Relaxed structures: Pm-3m NdZn(110) on P-421c Pd4S(100)

3 cells of NdZn(110) on 2 of Pd4S(100), with [1-10] along [010]; the film is strained by +2.2% and −0.6% in the plane and −1.0% along its normal. The learned potential PET-MAD placed the film on the substrate, for up to three pairs of terminations. DFT then relaxed up to 6 Å on each side of the interface, with the rest of the substrate held and the rest of the film rigid, and the same atoms of each slab alone.

The interface (15 Nd, 40 Pd, 10 S and 15 Zn atoms), relaxed in r2SCAN+rVV10:
80
Lattice="5.1356 0 0 0 11.1986 0 0 0 38.4" pbc="T T F"
S 2.715 3.042 6.904
S 2.715 8.642 6.904
Pd 3.873 4.874 7.785
Pd 3.873 10.473 7.785
Pd 4.485 2.087 8.003
Pd 4.485 7.686 8.003
Pd 1.921 1.226 8.182
Pd 1.921 6.825 8.182
Pd 1.306 4.008 8.456
Pd 1.306 9.607 8.456
S 0.151 0.277 9.322
S 0.151 5.876 9.322
Pd 3.543 3.659 10.157
Pd 3.543 9.258 10.157
Pd 3.391 0.851 10.589
Pd 3.391 6.45 10.589
Pd 0.799 2.11 10.743
Pd 0.799 7.71 10.743
Pd 1.077 4.847 11.173
Pd 1.077 10.447 11.173
S 2.591 2.806 12.015
S 2.591 8.405 12.015
Pd 3.944 4.717 12.705
Pd 3.944 10.317 12.705
Pd 4.378 1.918 13.14
Pd 4.378 7.517 13.14
Pd 1.81 0.882 13.324
Pd 1.81 6.481 13.324
Pd 1.374 9.305 13.713
Pd 1.377 3.709 13.791
S 5.131 0.019 14.511
S 0.005 5.564 14.536
Pd 3.818 9.354 15.311
Pd 3.758 3.767 15.367
Pd 3.231 1.039 15.605
Pd 3.349 6.453 15.843
Pd 0.769 7.477 15.786
Pd 0.677 1.893 15.907
Pd 1.337 10.294 16.29
Pd 1.14 4.743 16.505
S 2.433 2.869 17.043
S 2.543 8.344 16.992
Pd 4.345 11.098 17.68
Pd 4.672 8.472 18.001
Pd 4.494 2.598 18.249
Pd 4.351 5.531 18.399
Pd 1.897 1.106 18.558
Pd 1.804 6.714 18.577
Pd 2.004 9.637 18.881
Pd 1.912 3.914 19.154
Nd 4.515 0.065 20.276
Nd 4.5 7.514 20.5
Nd 4.525 3.887 20.709
Zn 1.946 1.988 20.912
Zn 1.945 5.742 20.938
Zn 1.911 9.35 21.241
Zn 4.583 1.862 23.081
Zn 4.588 9.438 23.092
Zn 4.584 5.756 23.192
Nd 1.994 3.827 23.341
Nd 2.015 0.129 23.37
Nd 2.012 7.51 23.482
Nd 4.565 0.098 25.918
Zn 1.997 1.965 25.918
Nd 4.565 3.831 25.918
Zn 1.997 5.698 25.918
Nd 4.565 7.564 25.918
Zn 1.997 9.431 25.918
Nd 1.996 0.09 28.475
Nd 1.996 3.823 28.475
Nd 1.996 7.556 28.475
Zn 4.566 1.966 28.783
Zn 4.566 5.699 28.783
Zn 4.566 9.432 28.783
Zn 1.998 1.97 31
Zn 1.998 5.702 31
Zn 1.998 9.435 31
Nd 4.566 0.105 31.299
Nd 4.566 3.838 31.299
Nd 4.566 7.571 31.299

The strained slab of Pm-3m NdZn(110) alone (15 Nd and 15 Zn atoms), relaxed in r2SCAN+rVV10:
30
Lattice="5.1356 0 0 0 11.1986 0 0 0 24" pbc="T T F"
Nd 4.599 0.135 6.931
Nd 4.599 3.868 6.931
Nd 4.599 7.601 6.931
Zn 2.032 2.002 7.024
Zn 2.032 5.734 7.024
Zn 2.032 9.467 7.024
Zn 4.601 2.002 9.368
Zn 4.601 5.734 9.368
Zn 4.601 9.467 9.368
Nd 2.033 0.134 9.472
Nd 2.033 3.867 9.472
Nd 2.033 7.6 9.472
Nd 4.598 0.136 11.985
Zn 2.03 2.002 11.985
Nd 4.598 3.869 11.985
Zn 2.03 5.735 11.985
Nd 4.598 7.602 11.985
Zn 2.03 9.468 11.985
Nd 2.029 0.128 14.542
Nd 2.029 3.86 14.542
Nd 2.029 7.593 14.542
Zn 4.599 2.004 14.85
Zn 4.599 5.736 14.85
Zn 4.599 9.469 14.85
Zn 2.031 2.007 17.067
Zn 2.031 5.74 17.067
Zn 2.031 9.473 17.067
Nd 4.599 0.143 17.366
Nd 4.599 3.876 17.366
Nd 4.599 7.609 17.366

The interface (15 Nd, 40 Pd, 10 S and 15 Zn atoms), relaxed in r2SCAN+rVV10:
80
Lattice="5.1356 0 0 0 11.1986 0 0 0 38.4" pbc="T T F"
Pd 3.388 5.065 6.988
Pd 3.388 10.664 6.988
Pd 4.132 2.45 7.389
Pd 4.132 8.049 7.389
Pd 0.961 4.241 7.683
Pd 0.961 9.841 7.683
Pd 1.669 1.624 7.798
Pd 1.669 7.224 7.798
S 4.918 0.487 8.212
S 4.918 6.087 8.212
Pd 3.116 3.959 9.407
Pd 3.116 9.558 9.407
Pd 3.356 1.111 9.885
Pd 3.356 6.71 9.885
Pd 0.556 2.837 10.159
Pd 0.802 5.594 10.224
Pd 0.556 8.436 10.159
Pd 0.802 11.193 10.224
S 2.556 2.82 11.282
S 2.556 8.419 11.282
Pd 3.944 4.717 11.96
Pd 3.944 10.317 11.96
Pd 4.378 1.918 12.395
Pd 4.378 7.517 12.395
Pd 1.81 0.882 12.579
Pd 1.81 6.481 12.579
Pd 1.376 3.682 13.014
Pd 1.376 9.281 13.014
S 5.129 5.568 13.759
S 5.127 11.189 13.772
Pd 3.725 3.603 14.528
Pd 3.684 9.222 14.514
Pd 3.28 6.376 14.899
Pd 0.752 7.49 15.039
Pd 3.374 0.814 15.064
Pd 0.804 1.886 15.164
Pd 1.096 4.654 15.587
Pd 1.098 10.311 15.676
S 2.598 2.833 16.402
S 2.396 8.441 16.38
Pd 3.884 4.689 17.192
Pd 3.898 10.071 17.155
Pd 4.389 7.391 17.271
Pd 4.744 1.393 17.593
Pd 1.814 6.455 17.584
Pd 2.154 0.849 17.706
Pd 1.186 3.737 18.131
Pd 1.271 9.224 18.322
Nd 3.596 2.993 19.619
Zn 0.886 1.085 19.777
Nd 0.085 6.633 19.772
Nd 3.595 10.343 19.916
S 1.022 4.008 20.463
S 1.025 9.402 20.789
Zn 2.791 5.363 21.298
Zn 2.785 7.849 21.613
Nd 0.36 0.564 22.833
Nd 0.113 4.299 23.048
Zn 2.953 2.233 23.137
Nd 0.136 8.078 23.168
Zn 2.912 9.975 23.318
Zn 2.565 6.16 23.527
Nd 2.862 0.537 25.714
Zn 0.294 2.403 25.714
Nd 2.862 4.27 25.714
Zn 0.294 6.136 25.714
Nd 2.862 8.002 25.714
Zn 0.294 9.869 25.714
Nd 0.293 0.528 28.271
Nd 0.293 4.261 28.271
Nd 0.293 7.994 28.271
Zn 2.863 2.405 28.579
Zn 2.863 6.137 28.579
Zn 2.863 9.87 28.579
Zn 0.294 2.408 30.796
Zn 0.294 6.141 30.796
Zn 0.294 9.874 30.796
Nd 2.862 0.544 31.095
Nd 2.862 4.277 31.095
Nd 2.862 8.01 31.095
